Relaxed structures from a DFT study of C at the Σ5 (001) twist grain boundary in bcc Mo

They can include metastable forms and reference structures, such as a clean host or a free molecule. Learned potentials proposed many of the starting structures, and made any amorphous part.

A periodic cell (CMo164), relaxed in r2SCAN with the first 32 atoms held:
165
Lattice="9.9636 0 0 0 9.9636 0 -1.9842 1.9842 26.1971" pbc="T T T"
Mo 8.542 0.077 0
Mo 5.398 1.915 0
Mo 3.56 5.059 0
Mo 0.416 6.897 0
Mo 2.547 2.244 0.391
Mo 6.412 4.729 0.389
Mo 7.529 7.226 0.391
Mo 1.431 9.711 0.389
Mo 3.637 0.346 1.726
Mo 0.344 1.646 1.73
Mo 8.619 5.328 1.726
Mo 5.326 6.629 1.73
Mo 7.367 2.426 1.924
Mo 4.48 3.487 1.946
Mo 1.596 4.55 1.923
Mo 2.384 7.408 1.924
Mo 9.462 8.469 1.946
Mo 6.578 9.532 1.923
Mo 4.986 2.981 24.251
Mo 1.066 5.079 24.274
Mo 3.925 5.868 24.273
Mo 0.004 7.963 24.251
Mo 6.049 10.062 24.274
Mo -1.057 10.85 24.273
Mo 1.845 2.138 24.471
Mo -1.837 3.827 24.467
Mo 6.827 7.12 24.471
Mo 3.145 8.81 24.467
Mo 6.228 4.914 25.808
Mo -1.239 6.03 25.807
Mo 1.246 9.896 25.808
Mo 3.743 11.012 25.807
Mo 8.493 0.492 3.414
Mo 5.459 1.491 3.402
Mo 2.486 2.448 3.392
Mo 9.467 3.484 3.403
Mo 6.484 4.519 3.387
Mo 3.508 5.476 3.41
Mo 0.477 6.476 3.41
Mo 7.469 7.432 3.395
Mo 4.484 8.464 3.402
Mo 1.501 9.498 3.393
Mo 3.492 0.48 4.935
Mo 0.5 1.498 4.935
Mo 8.477 5.464 4.935
Mo 5.481 6.48 4.934
Mo 7.476 2.482 4.971
Mo 4.489 3.478 4.973
Mo 1.503 4.476 4.985
Mo 2.492 7.465 4.979
Mo 9.474 8.461 4.997
Mo 6.487 9.454 4.979
Mo 5.489 1.48 6.522
Mo 2.496 2.477 6.532
Mo -0.484 3.477 6.534
Mo 6.485 4.481 6.515
Mo 3.494 5.469 6.539
Mo 0.5 6.467 6.547
Mo 7.482 7.464 6.539
Mo 4.492 8.456 6.533
Mo 1.499 9.454 6.535
Mo 8.485 10.445 6.546
Mo 0.504 1.478 8.088
Mo 7.494 2.476 8.08
Mo 4.495 3.467 8.068
Mo 1.505 4.481 8.144
Mo 8.484 5.473 8.089
Mo 5.487 6.466 8.08
Mo 2.503 7.459 8.109
Mo 6.49 9.448 8.128
Mo 3.489 10.442 8.083
Mo -0.484 8.444 8.154
Mo 5.508 1.451 9.614
Mo 6.497 4.476 9.623
Mo 2.5 2.501 9.67
Mo -0.454 3.472 9.677
Mo 3.493 5.427 9.682
Mo 0.51 6.462 9.689
Mo 7.488 7.493 9.688
Mo 4.514 8.448 9.674
Mo 1.482 9.452 9.678
Mo 8.478 10.401 9.688
Mo 7.611 2.534 11.141
Mo 4.649 3.328 11.072
Mo 5.48 6.466 11.145
Mo 0.515 1.484 11.157
Mo 8.367 5.391 11.171
Mo 2.607 7.51 11.188
Mo 3.383 10.369 11.164
Mo 1.353 4.631 11.385
Mo -0.345 8.296 11.378
Mo 6.338 9.599 11.362
Mo 2.488 2.736 12.716
Mo 7.389 7.686 12.702
Mo 8.532 10.2 12.698
Mo 3.609 5.203 12.766
Mo -0.416 3.039 13.112
C 4.696 3.193 13.099
Mo 6.338 4.843 13.107
Mo 4.538 8.05 13.081
Mo 1.43 9.892 13.103
Mo 6.706 2.103 13.426
Mo -0.778 5.887 13.491
Mo 1.742 7.026 13.494
Mo 4.236 10.952 13.477
Mo 1.133 4.838 14.835
Mo -0.157 8.11 14.82
Mo 6.128 9.818 14.812
Mo 1.91 1.881 15.031
Mo 6.897 6.865 15.024
Mo 2.985 8.976 15.041
Mo -0.952 11.067 15.006
Mo 4.838 3.142 15.125
Mo 7.967 3.975 15.052
Mo 4.034 6.109 15.052
Mo 6.93 1.99 16.515
Mo -0.013 3.011 16.52
Mo -0.969 5.985 16.508
Mo 1.941 6.976 16.509
Mo 4.975 8.007 16.517
Mo 7.964 8.972 16.502
Mo 0.99 9.943 16.517
Mo 4.003 10.961 16.527
Mo 2.954 4.006 16.578
Mo 5.978 4.996 16.57
Mo -0.018 7.978 18.042
Mo 1.98 1.987 18.114
Mo 4.969 2.993 18.128
Mo 7.966 3.986 18.117
Mo 0.986 4.988 18.069
Mo 3.978 5.992 18.116
Mo 6.974 6.981 18.108
Mo 2.979 8.967 18.11
Mo 5.983 9.967 18.054
Mo -1.001 10.964 18.087
Mo 7.968 8.963 19.648
Mo 6.971 1.993 19.657
Mo -0.006 2.991 19.663
Mo 2.981 3.987 19.674
Mo 5.981 4.984 19.681
Mo -0.998 5.981 19.657
Mo 1.983 6.984 19.65
Mo 4.979 7.978 19.663
Mo 0.99 9.961 19.662
Mo 3.977 10.958 19.665
Mo 4.98 2.989 21.223
Mo 0.992 4.987 21.216
Mo 3.982 5.976 21.224
Mo -0.001 7.972 21.199
Mo 5.977 9.967 21.211
Mo -0.999 10.954 21.217
Mo 1.981 1.991 21.262
Mo 7.981 3.981 21.264
Mo 6.965 6.976 21.262
Mo 2.998 8.963 21.264
Mo 6.976 2.008 22.787
Mo 0.001 2.984 22.796
Mo 2.992 3.959 22.795
Mo 6.019 4.985 22.81
Mo -1.031 5.969 22.802
Mo 1.991 6.993 22.784
Mo 4.984 7.968 22.795
Mo 7.976 8.941 22.786
Mo 1.034 9.965 22.804
Mo 3.948 10.949 22.805

A periodic cell (CMo164), relaxed in r2SCAN with the first 32 atoms held:
165
Lattice="9.9636 0 0 0 9.9636 0 -1.9842 1.9842 26.1971" pbc="T T T"
Mo 8.542 0.077 0
Mo 5.398 1.915 0
Mo 3.56 5.059 0
Mo 0.416 6.897 0
Mo 2.547 2.244 0.391
Mo 6.412 4.729 0.389
Mo 7.529 7.226 0.391
Mo 1.431 9.711 0.389
Mo 3.637 0.346 1.726
Mo 0.344 1.646 1.73
Mo 8.619 5.328 1.726
Mo 5.326 6.629 1.73
Mo 7.367 2.426 1.924
Mo 4.48 3.487 1.946
Mo 1.596 4.55 1.923
Mo 2.384 7.408 1.924
Mo 9.462 8.469 1.946
Mo 6.578 9.532 1.923
Mo 4.986 2.981 24.251
Mo 1.066 5.079 24.274
Mo 3.925 5.868 24.273
Mo 0.004 7.963 24.251
Mo 6.049 10.062 24.274
Mo -1.057 10.85 24.273
Mo 1.845 2.138 24.471
Mo -1.837 3.827 24.467
Mo 6.827 7.12 24.471
Mo 3.145 8.81 24.467
Mo 6.228 4.914 25.808
Mo -1.239 6.03 25.807
Mo 1.246 9.896 25.808
Mo 3.743 11.012 25.807
Mo 8.487 0.498 3.409
Mo 5.454 1.5 3.402
Mo 2.479 2.456 3.395
Mo 9.461 3.489 3.406
Mo 6.477 4.524 3.39
Mo 3.503 5.478 3.414
Mo 0.472 6.481 3.41
Mo 7.463 7.435 3.392
Mo 4.477 8.468 3.398
Mo 1.494 9.506 3.39
Mo 3.48 0.492 4.931
Mo 0.49 1.51 4.935
Mo 8.464 5.474 4.938
Mo 5.47 6.491 4.934
Mo 7.464 2.496 4.974
Mo 4.478 3.493 4.988
Mo 1.491 4.487 4.989
Mo 2.478 7.475 4.975
Mo 9.461 8.472 4.994
Mo 6.476 9.469 4.963
Mo 8.465 0.502 6.538
Mo 5.465 1.504 6.522
Mo 2.477 2.498 6.537
Mo 9.461 3.497 6.54
Mo 6.466 4.494 6.528
Mo 3.48 5.478 6.547
Mo 0.489 6.481 6.546
Mo 7.467 7.474 6.531
Mo 4.474 8.469 6.52
Mo 1.48 9.473 6.528
Mo 0.489 1.506 8.087
Mo 7.47 2.504 8.089
Mo 4.471 3.496 8.13
Mo 8.455 5.486 8.102
Mo 5.469 6.481 8.08
Mo 2.474 7.473 8.097
Mo -0.508 8.464 8.145
Mo 6.466 9.476 8.064
Mo 3.465 10.469 8.073
Mo 1.481 4.5 8.152
Mo 5.454 1.529 9.616
Mo 4.465 8.468 9.629
Mo 2.483 2.541 9.683
Mo -0.483 3.492 9.682
Mo 6.448 4.496 9.668
Mo 3.473 5.449 9.691
Mo 0.487 6.483 9.688
Mo 7.468 7.515 9.678
Mo 1.452 9.471 9.671
Mo 8.461 10.441 9.672
Mo 5.482 6.476 11.145
Mo 6.315 9.612 11.072
Mo 3.35 10.407 11.143
Mo 0.484 1.496 11.155
Mo 7.578 2.573 11.161
Mo 8.354 5.431 11.191
Mo 2.595 7.55 11.169
Mo 4.625 3.343 11.358
Mo 1.344 4.647 11.382
Mo -0.353 8.31 11.382
Mo 2.432 2.742 12.694
Mo 3.576 5.255 12.705
Mo 8.478 10.205 12.715
Mo 7.356 7.739 12.764
Mo -0.424 3.047 13.106
Mo 6.425 4.893 13.086
Mo 4.631 8.101 13.106
C 6.27 9.748 13.098
Mo 1.416 9.906 13.113
Mo 4.261 10.839 13.427
Mo 6.734 1.989 13.474
Mo -0.739 5.916 13.496
Mo 1.783 7.057 13.487
Mo 4.843 3.119 14.817
Mo 1.161 4.831 14.814
Mo -0.128 8.1 14.84
Mo 1.957 1.874 15.005
Mo 7.985 3.965 15.04
Mo 4.071 6.075 15.024
Mo -0.906 11.056 15.032
Mo 6.935 6.832 15.052
Mo 3 8.966 15.051
Mo 6.131 9.8 15.124
Mo 6.966 1.979 16.524
Mo 0.015 2.998 16.511
Mo 3.005 3.968 16.501
Mo 5.994 4.933 16.522
Mo -0.937 5.964 16.514
Mo 1.973 6.954 16.505
Mo 1.018 9.929 16.526
Mo 4.036 10.949 16.519
Mo 4.99 7.945 16.564
Mo 8.015 8.934 16.578
Mo 1.022 4.963 18.045
Mo 2.007 1.974 18.095
Mo 4.985 2.973 18.05
Mo 7.99 3.97 18.11
Mo 3.995 5.955 18.1
Mo 6.99 6.946 18.123
Mo 0.018 7.952 18.065
Mo 3.002 8.951 18.117
Mo 5.997 9.948 18.132
Mo -0.974 10.95 18.107
Mo 3.002 3.971 19.648
Mo 2 6.961 19.648
Mo 6.988 1.983 19.657
Mo 0.018 2.978 19.656
Mo 5.993 4.961 19.668
Mo -0.981 5.958 19.66
Mo 4.99 7.955 19.676
Mo 7.988 8.946 19.673
Mo 1.015 9.947 19.668
Mo 3.995 10.949 19.666
Mo 4.993 2.979 21.202
Mo 1.007 4.973 21.206
Mo 3.995 5.96 21.221
Mo 0.014 7.959 21.207
Mo 5.988 9.958 21.232
Mo -0.985 10.945 21.222
Mo 1.994 1.982 21.258
Mo 7.992 3.971 21.262
Mo 6.976 6.962 21.265
Mo 3.011 8.952 21.263
Mo 6.98 2.006 22.788
Mo 0.009 2.98 22.792
Mo 3 3.954 22.786
Mo 6.025 4.977 22.807
Mo -1.025 5.961 22.802
Mo 1.997 6.985 22.784
Mo 4.988 7.959 22.8
Mo 7.982 8.936 22.795
Mo 1.043 9.959 22.806
Mo 3.954 10.945 22.805

A periodic cell (CMo164), relaxed in r2SCAN with the first 32 atoms held:
165
Lattice="9.9636 0 0 0 9.9636 0 -1.9842 1.9842 26.1971" pbc="T T T"
Mo 8.542 0.077 0
Mo 5.398 1.915 0
Mo 3.56 5.059 0
Mo 0.416 6.897 0
Mo 2.547 2.244 0.391
Mo 6.412 4.729 0.389
Mo 7.529 7.226 0.391
Mo 1.431 9.711 0.389
Mo 3.637 0.346 1.726
Mo 0.344 1.646 1.73
Mo 8.619 5.328 1.726
Mo 5.326 6.629 1.73
Mo 7.367 2.426 1.924
Mo 4.48 3.487 1.946
Mo 1.596 4.55 1.923
Mo 2.384 7.408 1.924
Mo 9.462 8.469 1.946
Mo 6.578 9.532 1.923
Mo 4.986 2.981 24.251
Mo 1.066 5.079 24.274
Mo 3.925 5.868 24.273
Mo 0.004 7.963 24.251
Mo 6.049 10.062 24.274
Mo -1.057 10.85 24.273
Mo 1.845 2.138 24.471
Mo -1.837 3.827 24.467
Mo 6.827 7.12 24.471
Mo 3.145 8.81 24.467
Mo 6.228 4.914 25.808
Mo -1.239 6.03 25.807
Mo 1.246 9.896 25.808
Mo 3.743 11.012 25.807
Mo 8.486 0.489 3.415
Mo 5.454 1.493 3.405
Mo 2.478 2.449 3.393
Mo 9.459 3.484 3.402
Mo 6.476 4.521 3.389
Mo 3.504 5.474 3.415
Mo 0.472 6.477 3.41
Mo 7.462 7.431 3.4
Mo 4.478 8.465 3.412
Mo 1.494 9.498 3.393
Mo 3.481 0.479 4.938
Mo 0.489 1.496 4.941
Mo 8.461 5.467 4.943
Mo 5.469 6.482 4.947
Mo 7.463 2.484 4.976
Mo 4.474 3.48 4.992
Mo 1.489 4.477 4.99
Mo 2.481 7.464 4.983
Mo 9.462 8.459 5.001
Mo 6.474 9.455 4.988
Mo 5.469 1.484 6.517
Mo 2.48 2.485 6.54
Mo 9.46 3.478 6.532
Mo 6.466 4.479 6.52
Mo 3.478 5.468 6.548
Mo 0.484 6.473 6.546
Mo 1.485 9.461 6.532
Mo 8.465 10.445 6.55
Mo 7.46 7.465 6.558
Mo 4.475 8.457 6.561
Mo 0.482 1.478 8.088
Mo 7.485 2.48 8.084
Mo 4.463 3.462 8.131
Mo 1.473 4.473 8.142
Mo 8.451 5.482 8.095
Mo 5.46 6.453 8.104
Mo 2.479 7.455 8.1
Mo 6.475 9.47 8.123
Mo 3.458 10.448 8.085
Mo -0.508 8.457 8.163
Mo 5.465 1.503 9.572
Mo 6.458 4.433 9.622
Mo 2.488 2.516 9.703
Mo -0.478 3.48 9.656
Mo 3.43 5.396 9.686
Mo 0.465 6.47 9.66
Mo 7.437 7.521 9.747
Mo 4.533 8.462 9.727
Mo 1.472 9.447 9.659
Mo 8.455 10.419 9.71
Mo 0.482 1.484 11.133
Mo 7.61 2.582 11.189
Mo 8.339 5.39 11.175
Mo 5.395 6.174 11.17
Mo 2.57 7.501 11.154
Mo 3.335 10.389 11.179
C 5.955 8.163 11.268
Mo 1.277 4.654 11.376
Mo -0.281 8.28 11.396
Mo 4.769 3.155 11.462
Mo 6.062 10.133 11.699
Mo 2.41 2.759 12.661
Mo 3.513 5.153 12.731
Mo 7.439 7.765 12.654
Mo 8.531 10.195 12.686
Mo 4.633 7.969 13.133
Mo -0.323 2.992 13.19
Mo 6.423 4.952 13.194
Mo 1.349 9.961 13.165
Mo -0.735 5.913 13.469
Mo 1.788 7.046 13.473
Mo 4.153 10.94 13.537
Mo 6.816 2.127 13.554
Mo 1.146 4.864 14.833
Mo -0.118 8.098 14.836
Mo 4.863 3.135 14.863
Mo 6.107 9.869 14.858
Mo 1.95 1.919 15.038
Mo 4.059 6.089 15.029
Mo 6.943 6.908 15.008
Mo 3.007 8.98 15.022
Mo -0.934 11.052 15.033
Mo 8.001 4.008 15.059
Mo 6.955 2 16.533
Mo 0.013 3.015 16.525
Mo 3.003 3.998 16.513
Mo 5.999 4.983 16.528
Mo -0.942 5.992 16.509
Mo 1.973 6.986 16.497
Mo 4.991 8.003 16.509
Mo 7.982 8.972 16.498
Mo 1.011 9.951 16.52
Mo 4.029 10.975 16.534
Mo 2.005 1.995 18.104
Mo 4.983 3.001 18.058
Mo 7.984 3.991 18.112
Mo 1.019 4.989 18.054
Mo 4 5.99 18.092
Mo 6.987 6.979 18.093
Mo 0.002 7.979 18.05
Mo 3 8.972 18.1
Mo 5.997 9.967 18.061
Mo -0.983 10.965 18.094
Mo 1.999 6.981 19.644
Mo 7.982 8.966 19.647
Mo 6.982 1.998 19.654
Mo 0.009 2.995 19.659
Mo 2.999 3.988 19.651
Mo 5.992 4.984 19.663
Mo -0.985 5.983 19.655
Mo 4.991 7.977 19.654
Mo 1.011 9.964 19.662
Mo 3.995 10.964 19.661
Mo 4.991 2.992 21.201
Mo 1.006 4.988 21.206
Mo 3.994 5.975 21.214
Mo 0.009 7.972 21.199
Mo 5.987 9.968 21.208
Mo -0.989 10.956 21.215
Mo 1.992 1.993 21.256
Mo 7.991 3.983 21.259
Mo 6.974 6.976 21.252
Mo 3.008 8.963 21.256
Mo 6.979 2.01 22.785
Mo 0.007 2.987 22.793
Mo 2.998 3.96 22.787
Mo 6.023 4.985 22.805
Mo -1.027 5.971 22.8
Mo 1.997 6.991 22.783
Mo 4.989 7.968 22.792
Mo 7.981 8.943 22.787
Mo 1.041 9.965 22.805
Mo 3.955 10.951 22.801

A periodic cell (CMo164), relaxed in r2SCAN with the first 32 atoms held:
165
Lattice="9.9636 0 0 0 9.9636 0 -1.9842 1.9842 26.1971" pbc="T T T"
Mo 8.542 0.077 0
Mo 5.398 1.915 0
Mo 3.56 5.059 0
Mo 0.416 6.897 0
Mo 2.547 2.244 0.391
Mo 6.412 4.729 0.389
Mo 7.529 7.226 0.391
Mo 1.431 9.711 0.389
Mo 3.637 0.346 1.726
Mo 0.344 1.646 1.73
Mo 8.619 5.328 1.726
Mo 5.326 6.629 1.73
Mo 7.367 2.426 1.924
Mo 4.48 3.487 1.946
Mo 1.596 4.55 1.923
Mo 2.384 7.408 1.924
Mo 9.462 8.469 1.946
Mo 6.578 9.532 1.923
Mo 4.986 2.981 24.251
Mo 1.066 5.079 24.274
Mo 3.925 5.868 24.273
Mo 0.004 7.963 24.251
Mo 6.049 10.062 24.274
Mo -1.057 10.85 24.273
Mo 1.845 2.138 24.471
Mo -1.837 3.827 24.467
Mo 6.827 7.12 24.471
Mo 3.145 8.81 24.467
Mo 6.228 4.914 25.808
Mo -1.239 6.03 25.807
Mo 1.246 9.896 25.808
Mo 3.743 11.012 25.807
Mo 8.491 0.498 3.412
Mo 5.457 1.5 3.405
Mo 2.484 2.458 3.396
Mo 9.466 3.491 3.404
Mo 6.481 4.524 3.399
Mo 3.508 5.479 3.419
Mo 0.476 6.48 3.41
Mo 7.467 7.436 3.395
Mo 4.484 8.47 3.401
Mo 1.501 9.505 3.389
Mo 3.489 0.495 4.935
Mo 0.496 1.514 4.94
Mo 8.471 5.478 4.944
Mo 5.48 6.491 4.946
Mo 7.472 2.501 4.977
Mo 4.487 3.496 4.996
Mo 1.499 4.492 4.993
Mo 2.492 7.475 4.982
Mo 9.472 8.474 4.997
Mo 6.486 9.47 4.985
Mo 8.476 0.499 6.548
Mo 5.478 1.506 6.517
Mo 2.492 2.502 6.541
Mo -0.494 3.494 6.537
Mo 0.5 6.481 6.544
Mo 7.478 7.479 6.541
Mo 4.487 8.477 6.524
Mo 1.495 9.477 6.526
Mo 6.479 4.499 6.556
Mo 3.496 5.482 6.565
Mo 0.505 1.512 8.087
Mo 7.495 2.504 8.091
Mo 4.479 3.481 8.126
Mo 8.472 5.497 8.094
Mo 5.489 6.5 8.104
Mo 2.502 7.47 8.102
Mo -0.482 8.476 8.143
Mo 6.492 9.488 8.129
Mo 3.468 10.471 8.077
Mo 1.499 4.493 8.159
Mo 5.489 1.486 9.571
Mo 4.498 8.52 9.627
Mo 1.47 9.472 9.649
Mo 2.499 2.531 9.706
Mo -0.48 3.506 9.663
Mo 6.423 4.491 9.721
Mo 0.526 6.483 9.659
Mo 7.526 7.555 9.683
Mo 8.467 10.434 9.706
Mo 3.517 5.428 9.752
Mo 0.51 1.508 11.132
Mo 7.618 2.559 11.174
Mo 8.383 5.445 11.16
Mo 5.562 6.776 11.168
Mo 2.617 7.559 11.172
Mo 3.34 10.365 11.194
C 5.001 4.789 11.27
Mo 1.272 4.675 11.396
Mo -0.283 8.3 11.374
Mo 6.182 9.797 11.468
Mo 4.89 2.818 11.693
Mo 2.422 2.76 12.685
Mo 3.517 5.187 12.656
Mo 7.444 7.802 12.726
Mo 8.545 10.196 12.663
Mo 6.329 4.98 13.127
Mo -0.357 2.997 13.16
Mo 4.539 7.999 13.193
Mo 1.311 9.968 13.201
Mo 6.806 2.016 13.532
Mo -0.789 5.913 13.475
Mo 1.735 7.046 13.466
Mo 4.145 10.828 13.555
Mo 1.116 4.853 14.829
Mo -0.146 8.086 14.841
Mo 4.854 3.082 14.861
Mo 6.098 9.817 14.86
Mo 1.932 1.899 15.034
Mo 7.956 3.975 15.021
Mo 4.02 6.042 15.006
Mo 6.904 6.863 15.027
Mo -0.953 11.033 15.038
Mo 2.964 8.947 15.058
Mo 6.934 1.976 16.528
Mo -0.013 3.001 16.515
Mo 2.98 3.977 16.498
Mo 5.972 4.947 16.514
Mo -0.975 5.965 16.501
Mo 1.941 6.959 16.504
Mo 4.964 7.967 16.522
Mo 7.96 8.951 16.512
Mo 0.985 9.937 16.531
Mo 4.008 10.951 16.538
Mo 1.985 1.982 18.102
Mo 4.965 2.984 18.057
Mo 7.964 3.973 18.099
Mo 0.997 4.971 18.052
Mo 3.979 5.967 18.084
Mo 6.966 6.957 18.098
Mo -0.02 7.961 18.053
Mo 2.98 8.955 18.111
Mo 5.979 9.95 18.062
Mo -1.002 10.951 18.097
Mo 2.983 3.974 19.647
Mo 1.983 6.966 19.645
Mo 6.967 1.985 19.652
Mo -0.006 2.982 19.656
Mo 5.977 4.969 19.659
Mo -1.001 5.968 19.651
Mo 4.976 7.961 19.658
Mo 7.965 8.953 19.651
Mo 0.995 9.951 19.665
Mo 3.981 10.95 19.663
Mo 4.98 2.982 21.201
Mo 0.994 4.978 21.206
Mo 3.982 5.965 21.211
Mo -0.003 7.961 21.2
Mo 5.976 9.958 21.209
Mo -0.999 10.948 21.216
Mo 1.982 1.985 21.255
Mo 7.98 3.974 21.255
Mo 6.963 6.965 21.254
Mo 2.997 8.955 21.258
Mo 6.973 2.005 22.784
Mo 0.001 2.982 22.791
Mo 2.993 3.956 22.787
Mo 6.018 4.979 22.803
Mo -1.033 5.965 22.799
Mo 1.991 6.987 22.783
Mo 4.983 7.962 22.792
Mo 7.975 8.938 22.788
Mo 1.036 9.961 22.805
Mo 3.949 10.945 22.803

A periodic cell (CMo164), relaxed in r2SCAN with the first 32 atoms held:
165
Lattice="9.9636 0 0 0 9.9636 0 -1.9842 1.9842 26.1971" pbc="T T T"
Mo 8.542 0.077 0
Mo 5.398 1.915 0
Mo 3.56 5.059 0
Mo 0.416 6.897 0
Mo 2.547 2.244 0.391
Mo 6.412 4.729 0.389
Mo 7.529 7.226 0.391
Mo 1.431 9.711 0.389
Mo 3.637 0.346 1.726
Mo 0.344 1.646 1.73
Mo 8.619 5.328 1.726
Mo 5.326 6.629 1.73
Mo 7.367 2.426 1.924
Mo 4.48 3.487 1.946
Mo 1.596 4.55 1.923
Mo 2.384 7.408 1.924
Mo 9.462 8.469 1.946
Mo 6.578 9.532 1.923
Mo 4.986 2.981 24.251
Mo 1.066 5.079 24.274
Mo 3.925 5.868 24.273
Mo 0.004 7.963 24.251
Mo 6.049 10.062 24.274
Mo -1.057 10.85 24.273
Mo 1.845 2.138 24.471
Mo -1.837 3.827 24.467
Mo 6.827 7.12 24.471
Mo 3.145 8.81 24.467
Mo 6.228 4.914 25.808
Mo -1.239 6.03 25.807
Mo 1.246 9.896 25.808
Mo 3.743 11.012 25.807
Mo 8.483 0.481 3.417
Mo 5.454 1.482 3.414
Mo 2.481 2.436 3.399
Mo 9.459 3.472 3.402
Mo 6.475 4.505 3.391
Mo 3.504 5.462 3.412
Mo 0.47 6.464 3.404
Mo 7.459 7.42 3.394
Mo 4.476 8.457 3.405
Mo 1.494 9.49 3.389
Mo 3.479 0.462 4.947
Mo 0.487 1.482 4.939
Mo 8.463 5.44 4.936
Mo 5.471 6.458 4.941
Mo 7.462 2.46 4.989
Mo 4.477 3.454 4.999
Mo 1.494 4.45 4.986
Mo 2.48 7.441 4.97
Mo 9.455 8.441 4.995
Mo 6.471 9.438 4.992
Mo 9.461 3.447 6.535
Mo 6.469 4.445 6.519
Mo 3.482 5.423 6.543
Mo 0.485 6.437 6.525
Mo 7.46 7.437 6.547
Mo 4.477 8.427 6.533
Mo 1.476 9.43 6.503
Mo 5.462 1.455 6.556
Mo 2.48 2.444 6.562
Mo 8.45 10.416 6.56
Mo 0.469 1.451 8.077
Mo 7.461 2.428 8.105
Mo 1.481 4.426 8.14
Mo 8.449 5.436 8.077
Mo 5.466 6.435 8.077
Mo 2.483 7.397 8.058
Mo -0.526 8.412 8.138
Mo 3.453 10.388 8.102
Mo 4.482 3.422 8.153
Mo 6.454 9.422 8.161
Mo 6.488 4.449 9.607
Mo 0.462 6.418 9.617
Mo 1.446 9.379 9.557
Mo 5.389 1.444 9.7
Mo -0.473 3.431 9.667
Mo 3.488 5.312 9.681
Mo 7.475 7.481 9.719
Mo 4.487 8.417 9.664
Mo 8.42 10.362 9.725
Mo 2.529 2.391 9.796
Mo 2.621 7.266 11.018
Mo 0.452 1.429 11.136
Mo 7.568 2.518 11.147
Mo 5.488 6.432 11.131
Mo 8.347 5.36 11.174
C 3.905 1.734 11.338
Mo 1.231 4.651 11.392
Mo 6.169 9.623 11.435
Mo -0.125 8.275 11.458
Mo 4.97 3.444 11.607
Mo 2.949 9.863 11.574
Mo 2.405 2.771 12.618
Mo 7.482 7.753 12.6
Mo 3.484 5.219 12.74
Mo 8.462 10.197 12.683
Mo -0.374 3.025 13.132
Mo 4.742 7.929 13.199
Mo 6.313 5.129 13.308
Mo 1.834 7.247 13.423
Mo 4.242 1.05 13.468
Mo 6.828 2.132 13.526
Mo -0.728 5.977 13.461
Mo 1.097 10.2 13.469
Mo 1.158 4.95 14.806
Mo 6.11 9.911 14.813
Mo 4.907 3.194 14.872
Mo -0.101 8.151 14.859
Mo 8.017 4.079 15.039
Mo 4.049 6.15 15.029
Mo 6.97 6.979 15.034
Mo 3.023 9.087 14.959
Mo -0.961 1.147 15.07
Mo 1.983 2.051 15.065
Mo 6.971 2.062 16.525
Mo 0.015 3.081 16.525
Mo 3.017 4.068 16.508
Mo 6.013 5.043 16.537
Mo -0.927 6.046 16.514
Mo 1.982 7.059 16.477
Mo 4.997 8.062 16.51
Mo 7.999 9.031 16.519
Mo 4.05 11.035 16.509
Mo 1.03 10.031 16.56
Mo 2.015 2.048 18.112
Mo 4.991 3.048 18.062
Mo 7.991 4.04 18.11
Mo 1.028 5.045 18.055
Mo 4.005 6.041 18.089
Mo 6.995 7.025 18.104
Mo 0.014 8.028 18.06
Mo 3.01 9.024 18.086
Mo 6.007 10.016 18.055
Mo -0.975 11.014 18.108
Mo 2.008 7.021 19.641
Mo 6.987 2.035 19.657
Mo 0.019 3.034 19.66
Mo 3.009 4.026 19.651
Mo 6.001 5.022 19.667
Mo -0.975 6.021 19.66
Mo 4.998 8.013 19.657
Mo 7.989 9.003 19.654
Mo 1.021 10.002 19.674
Mo 4.004 11 19.656
Mo 4.996 3.02 21.203
Mo 1.011 5.014 21.207
Mo 3.996 6.002 21.212
Mo 0.015 7.999 21.202
Mo 5.991 9.995 21.208
Mo -0.984 10.982 21.219
Mo 1.997 2.02 21.257
Mo 7.995 4.009 21.26
Mo 6.978 7.001 21.254
Mo 3.015 8.989 21.254
Mo 6.981 2.022 22.788
Mo 0.01 3.001 22.794
Mo 3.002 3.974 22.788
Mo 6.025 4.998 22.806
Mo -1.025 5.984 22.802
Mo 1.999 7.005 22.783
Mo 4.99 7.981 22.793
Mo 7.983 8.954 22.789
Mo 1.045 9.981 22.809
Mo 3.958 10.965 22.8
